Relaxed point defects in Mg6In2N (P4/mmm)

Each is one defect in a periodic cell, named by the atoms that it adds and removes. Nearby atoms may have rearranged, and its site needn't be the most stable one. Unless it was free, the lattice is the bulk crystal's, which may come from another functional.

One interstitial F atom (FIn16Mg48N8), relaxed in PBEsol with the lattice free:
73
Lattice="-8.8306 -0.0012 -8.7626 0 -8.8319 8.7613 -17.6612 17.6638 -17.5226" pbc="T T T"
In -24.293 15.474 -23.967
Mg -24.273 13.254 -21.901
Mg -22.077 15.458 -21.9
Mg -22.075 13.258 -19.625
N -22.074 8.838 -17.52
Mg -19.87 8.842 -17.504
N -17.659 8.839 -17.48
Mg -22.076 11.054 -17.514
Mg -17.659 11.051 -17.507
Mg -19.872 13.258 -17.515
N -17.659 13.255 -17.521
Mg -22.075 8.841 -15.404
Mg -17.659 8.841 -15.377
Mg -17.659 13.252 -15.406
In -19.866 6.633 -15.202
In -15.452 6.633 -15.202
In -19.867 11.048 -15.204
In -15.451 11.048 -15.204
Mg -19.875 4.42 -13.139
Mg -15.443 4.42 -13.139
Mg -17.659 6.614 -13.136
Mg -19.885 8.841 -13.136
Mg -15.433 8.841 -13.136
Mg -17.659 11.066 -13.136
In -19.868 6.631 -11.074
In -15.45 6.631 -11.074
In -15.449 11.049 -11.071
Mg -17.659 4.418 -10.872
Mg -13.243 4.426 -10.863
Mg -17.659 8.842 -10.903
Mg -13.238 8.842 -10.871
N -13.244 0.006 -8.759
Mg -13.242 2.222 -8.753
Mg -15.446 4.426 -8.753
Mg -11.039 4.426 -8.751
N -8.828 4.424 -8.756
Mg -17.659 6.628 -8.781
Mg -13.242 6.631 -8.752
N -17.659 8.839 -8.801
Mg -15.448 8.841 -8.779
Mg -15.448 0.01 -8.743
N -13.242 4.432 -8.747
Mg -8.828 6.63 -8.74
Mg -8.828 0.008 -6.707
Mg -13.243 0.009 -6.643
Mg -13.242 4.426 -6.637
Mg -8.828 4.423 -6.641
In -11.032 2.212 -6.452
In -6.625 2.212 -6.452
In -11.025 -2.19 -6.444
Mg -11.045 -4.41 -4.378
Mg -8.828 -2.29 -4.376
Mg -13.241 -2.205 -4.378
Mg -11.108 0.012 -4.373
Mg -6.549 0.012 -4.373
Mg -13.24 2.223 -4.377
Mg -4.417 2.223 -4.377
Mg -8.828 2.298 -4.371
F -8.828 0.111 -4.191
In -11.038 -2.204 -2.297
In -6.619 -2.204 -2.297
In -11.052 2.232 -2.283
In -6.605 2.232 -2.283
Mg -8.828 -4.408 -2.108
Mg -8.828 0.011 -2.052
Mg -4.419 0.01 -2.11
Mg -8.828 -6.613 -0.015
Mg -6.618 -4.406 0.01
N -4.415 -4.4 0.014
Mg -4.415 -2.201 0.009
Mg -2.209 0.009 -0.018
Mg -4.415 -4.406 2.124
In -2.207 -6.614 6.451
